Relaxed surfaces of Ag3CaF6 (Cmmm)

Miller indices refer to the conventional cell with roughly a = 7.5 Å, b = 11.7 Å, c = 3.8 Å. A slab's termination, or an adsorbate's site, needn't be the most stable one. Unless it was free, the lattice is the bulk crystal's, which may come from another functional.

A (021) slab (24 Ag, 8 Ca and 48 F atoms), relaxed in r2SCAN with the first 40 atoms held:
80
Lattice="7.2799 0 0 0 13.7879 0 0 0 26.1039" pbc="T T F"
F 3.64 3.918 10.65
F 0 10.812 10.65
F 2.058 0.327 10.743
F 5.222 0.327 10.743
F 1.582 7.221 10.743
F 5.698 7.221 10.743
Ag 1.82 2.628 11.482
Ag 5.46 2.628 11.482
Ag 0 6.075 11.482
Ca 3.64 6.075 11.482
Ag 1.82 9.522 11.482
Ag 5.46 9.522 11.482
Ca 0 12.969 11.482
Ag 3.64 12.969 11.482
F 1.582 4.928 12.221
F 5.698 4.928 12.221
F 2.058 11.822 12.221
F 5.222 11.822 12.221
F 0 1.338 12.314
F 3.64 8.232 12.314
F 3.64 5.943 13.79
F 0 12.837 13.79
F 2.058 2.352 13.883
F 5.222 2.352 13.883
F 1.582 9.246 13.883
F 5.698 9.246 13.883
Ca 0 1.206 14.622
Ag 3.64 1.206 14.622
Ag 1.82 4.653 14.622
Ag 5.46 4.653 14.622
Ag 0 8.1 14.622
Ca 3.64 8.1 14.622
Ag 1.82 11.547 14.622
Ag 5.46 11.547 14.622
F 2.058 0.059 15.361
F 5.222 0.059 15.361
F 1.582 6.953 15.361
F 5.698 6.953 15.361
F 0 3.363 15.454
F 3.64 10.257 15.454
F 3.64 1.853 7.628
F 1.695 5.091 7.568
F 5.585 5.091 7.568
F 0 8.747 7.628
F 1.945 11.985 7.568
F 5.335 11.985 7.568
Ag 1.95 0.49 8.329
Ag 5.33 0.49 8.329
Ag 0 4.052 8.269
Ag 1.69 7.384 8.329
Ag 5.589 7.384 8.329
Ag 3.64 10.946 8.269
Ca 3.64 3.993 8.407
Ca 0 10.887 8.407
F 1.528 2.878 9.087
F 5.752 2.878 9.087
F 3.64 6.243 9.14
F 2.112 9.772 9.087
F 5.168 9.772 9.087
F 0 13.137 9.14
F 0 1.038 16.964
F 2.112 4.403 17.017
F 5.168 4.403 17.017
F 3.64 7.932 16.964
F 1.528 11.297 17.017
F 5.752 11.297 17.017
Ca 0 3.288 17.697
Ca 3.64 10.181 17.697
Ag 3.64 3.229 17.835
Ag 1.69 6.79 17.775
Ag 5.589 6.79 17.775
Ag 0 10.123 17.835
Ag 1.95 13.684 17.775
Ag 5.33 13.684 17.775
F 1.945 2.189 18.536
F 5.335 2.189 18.536
F 0 5.427 18.475
F 1.695 9.083 18.536
F 5.585 9.083 18.536
F 3.64 12.321 18.475

A (110) slab (12 Ag, 4 Ca and 24 F atoms, net moment 1.9 μB), relaxed in r2SCAN with the first 18 atoms held:
40
Lattice="6.8422 0 0 0 7.4726 0 0 0 25.8973" pbc="T T F"
F 3.089 1.868 10.482
F 3.089 5.604 10.482
Ca 1.936 0 11.206
Ag 5.358 1.868 11.206
Ca 1.936 3.736 11.206
Ag 5.358 5.604 11.206
F 0.783 1.868 11.93
F 0.783 5.604 11.93
F 4.186 0 12.223
F 4.186 3.736 12.223
F 1.876 0 13.674
F 1.876 3.736 13.674
Ag 3.873 0 14.288
Ag 0.452 1.868 14.288
Ag 3.873 3.736 14.288
Ag 0.452 5.604 14.288
F 5.869 0 14.902
F 5.869 3.736 14.902
F 4.58 0 7.55
F 4.58 3.736 7.548
Ag 6.647 0 8.084
Ag 3.352 1.868 8.121
Ag 6.646 3.736 8.084
Ag 3.352 5.604 8.121
F 1.905 0 8.595
F 1.906 3.736 8.593
F 6.474 0 10.416
F 6.478 3.736 10.417
F 3.539 0 16.356
F 3.542 3.736 16.382
F 0.364 1.867 16.492
F 0.364 5.605 16.492
Ca 6.091 0 17.311
Ca 6.074 3.736 17.3
Ag 2.575 1.872 17.596
Ag 2.575 5.6 17.596
F 4.985 1.864 18.014
F 4.985 5.609 18.014
F 1.424 0 18.224
F 1.41 3.736 18.211

A (131) slab (30 Ag, 10 Ca and 60 F atoms), relaxed in r2SCAN with the first 40 atoms held:
100
Lattice="10.1319 0 0 0.6101 12.3466 0 0 0 27.0715" pbc="T T F"
F 6.473 3.579 11.318
F 1.712 9.752 11.318
Ag 8.642 2.542 11.661
Ag 6.262 5.629 11.661
Ag 3.881 8.715 11.661
Ag 1.501 11.802 11.661
F 0.679 1.505 12.003
F 6.05 7.678 12.003
F 2.797 3.219 12.549
F 8.168 9.393 12.549
F 4.995 0.012 12.743
F 10.366 6.185 12.743
Ca 4.954 2.474 12.92
Ag 2.573 5.561 12.92
Ca 10.325 8.647 12.92
Ag 7.944 11.734 12.92
F 4.913 4.936 13.098
F 10.284 11.109 13.098
F 7.11 1.728 13.292
F 2.349 7.902 13.292
F 9.229 3.443 13.838
F 4.468 9.616 13.838
Ag 1.266 2.406 14.18
Ag 9.017 5.492 14.18
Ag 6.637 8.579 14.18
Ag 4.256 11.666 14.18
F 3.435 1.369 14.522
F 8.806 7.542 14.522
F 5.553 3.083 15.068
F 0.792 9.257 15.068
F 2.989 6.049 15.262
F 8.36 12.222 15.262
Ca 7.71 2.338 15.44
Ag 5.329 5.424 15.44
Ca 2.949 8.511 15.44
Ag 10.7 11.598 15.44
F 7.669 4.8 15.617
F 2.908 10.973 15.617
F 9.866 1.592 15.811
F 5.105 7.765 15.811
F 9.471 0.524 7.614
F 4.71 6.697 7.614
F 7.217 3.687 7.79
F 2.456 9.86 7.79
Ag 7.222 5.987 7.927
Ag 2.461 12.161 7.927
F 9.505 5.091 8.02
F 4.744 11.264 8.02
Ca 9.383 2.863 8.166
Ca 4.622 9.036 8.166
F 1.398 2.043 8.339
F 6.769 8.216 8.34
F 3.821 3.738 8.799
F 9.192 9.912 8.799
Ag 3.487 5.784 9.018
Ag 8.858 11.958 9.018
Ag 5.8 2.689 9.128
Ag 1.039 8.862 9.128
F 7.868 1.635 9.518
F 3.107 7.809 9.518
Ag 10.08 5.844 10.15
Ag 5.319 12.017 10.15
F 10.139 3.428 10.199
F 5.378 9.601 10.199
F 2.332 0.171 10.334
F 7.703 6.344 10.334
Ca 2.21 2.651 10.369
Ca 7.581 8.824 10.369
F 2.239 5.078 10.541
F 7.61 11.251 10.541
F 4.4 1.919 10.733
F 9.771 8.093 10.733
F 2.09 3.304 16.36
F 7.461 9.477 16.36
Ag 4.112 2.156 16.744
Ag 9.483 8.329 16.745
Ag 1.719 5.341 16.774
Ag 7.09 11.514 16.773
F 6.166 1.215 17.001
F 1.405 7.388 17.001
F 8.439 2.907 17.588
F 3.679 9.081 17.588
F 5.626 5.9 17.672
F 0.866 12.073 17.672
Ca 0.551 2.146 17.777
Ca 5.922 8.319 17.777
Ag 8.16 5.15 18.026
Ag 3.399 11.323 18.026
F 2.59 1.21 18.201
F 0.443 4.481 18.187
F 7.96 7.383 18.201
F 5.814 10.654 18.187
F 9.886 1.619 19.816
F 5.123 7.792 19.815
Ag 5.918 5.756 19.925
Ag 1.157 11.929 19.925
Ag 8.135 2.903 20
Ag 3.372 9.075 19.999
F 6.521 3.961 20.814
F 1.758 10.133 20.813

A (131) slab (30 Ag, 10 Ca and 60 F atoms), relaxed in r2SCAN with the first 40 atoms held:
100
Lattice="10.1319 0 0 0.6101 12.3466 0 0 0 27.0715" pbc="T T F"
F 6.473 3.579 11.318
F 1.712 9.752 11.318
Ag 8.642 2.542 11.661
Ag 6.262 5.629 11.661
Ag 3.881 8.715 11.661
Ag 1.501 11.802 11.661
F 0.679 1.505 12.003
F 6.05 7.678 12.003
F 2.797 3.219 12.549
F 8.168 9.393 12.549
F 4.995 0.012 12.743
F 10.366 6.185 12.743
Ca 4.954 2.474 12.92
Ag 2.573 5.561 12.92
Ca 10.325 8.647 12.92
Ag 7.944 11.734 12.92
F 4.913 4.936 13.098
F 10.284 11.109 13.098
F 7.11 1.728 13.292
F 2.349 7.902 13.292
F 9.229 3.443 13.838
F 4.468 9.616 13.838
Ag 1.266 2.406 14.18
Ag 9.017 5.492 14.18
Ag 6.637 8.579 14.18
Ag 4.256 11.666 14.18
F 3.435 1.369 14.522
F 8.806 7.542 14.522
F 5.553 3.083 15.068
F 0.792 9.257 15.068
F 2.989 6.049 15.262
F 8.36 12.222 15.262
Ca 7.71 2.338 15.44
Ag 5.329 5.424 15.44
Ca 2.949 8.511 15.44
Ag 10.7 11.598 15.44
F 7.669 4.8 15.617
F 2.908 10.973 15.617
F 9.866 1.592 15.811
F 5.105 7.765 15.811
F 9.467 0.522 7.612
F 4.706 6.695 7.612
F 7.225 3.685 7.785
F 2.465 9.858 7.785
Ag 7.22 5.984 7.929
Ag 2.459 12.157 7.929
F 9.513 5.092 8.026
F 4.753 11.265 8.026
Ca 9.384 2.863 8.166
Ca 4.623 9.036 8.166
F 1.396 2.038 8.342
F 6.767 8.211 8.342
F 3.811 3.738 8.801
F 9.182 9.912 8.8
Ag 3.486 5.785 9.02
Ag 8.857 11.958 9.02
Ag 5.8 2.691 9.125
Ag 1.039 8.865 9.124
F 7.874 1.636 9.521
F 3.113 7.809 9.521
Ag 10.08 5.846 10.149
Ag 5.319 12.019 10.149
F 10.14 3.43 10.201
F 5.38 9.603 10.201
F 2.334 0.17 10.336
F 7.705 6.343 10.336
Ca 2.211 2.651 10.367
Ca 7.582 8.825 10.367
F 2.237 5.081 10.544
F 7.609 11.254 10.544
F 4.399 1.919 10.737
F 9.77 8.092 10.737
F 2.096 3.31 16.351
F 7.467 9.482 16.351
Ag 4.119 2.21 16.722
Ag 9.49 8.382 16.723
Ag 1.704 5.344 16.76
Ag 7.075 11.517 16.76
F 6.129 1.213 16.979
F 1.369 7.387 16.98
F 8.428 2.886 17.602
F 3.667 9.059 17.602
F 5.674 5.925 17.704
F 0.913 12.098 17.704
Ca 0.559 2.133 17.775
Ca 5.929 8.306 17.776
Ag 8.126 5.13 18.027
Ag 3.366 11.303 18.026
F 2.646 1.217 18.14
F 8.016 7.39 18.142
F 0.418 4.484 18.159
F 5.789 10.658 18.158
F 9.953 1.658 19.841
F 5.194 7.833 19.842
Ag 5.992 5.785 19.98
Ag 1.233 11.956 19.978
Ag 8.223 2.954 20.057
Ag 3.464 9.132 20.058
F 6.638 4.02 20.908
F 1.883 10.198 20.917

A (001) slab (12 Ag, 4 Ca and 24 F atoms), relaxed in r2SCAN with the first 20 atoms held:
40
Lattice="6.8422 0 0 -2.9694 6.1643 0 0 0 28.097" pbc="T T F"
Ag 3.421 0 11.246
F 3.089 2.358 11.246
Ag -1.485 3.082 11.246
F 0.783 3.807 11.246
Ag 0 0 13.114
F 1.997 0.614 13.114
F -0.313 2.065 13.114
Ca 1.936 3.082 13.114
F 4.186 4.099 13.114
F 1.876 5.55 13.114
Ag 3.421 0 14.983
F 3.089 2.358 14.983
Ag -1.485 3.082 14.983
F 0.783 3.807 14.983
Ag 0 0 16.851
F 1.997 0.614 16.851
F -0.313 2.065 16.851
Ca 1.936 3.082 16.851
F 4.186 4.099 16.851
F 1.876 5.55 16.851
Ag 3.421 0 7.587
F 3.328 2.208 7.585
Ag -1.485 3.082 7.587
F 0.545 3.956 7.585
Ca 1.936 3.082 9.336
F 1.975 0.641 9.431
F -0.28 2.058 9.431
F 4.153 4.107 9.431
F 1.898 5.524 9.431
Ag 0 0 9.467
F 3.098 2.352 18.682
F 0.775 3.812 18.682
Ag 3.421 0 18.828
Ag -1.485 3.082 18.828
Ca 1.936 3.082 20.414
F 1.984 0.721 20.646
F -0.212 2.1 20.646
F 4.084 4.065 20.646
F 1.889 5.444 20.646
Ag 0 0 20.681
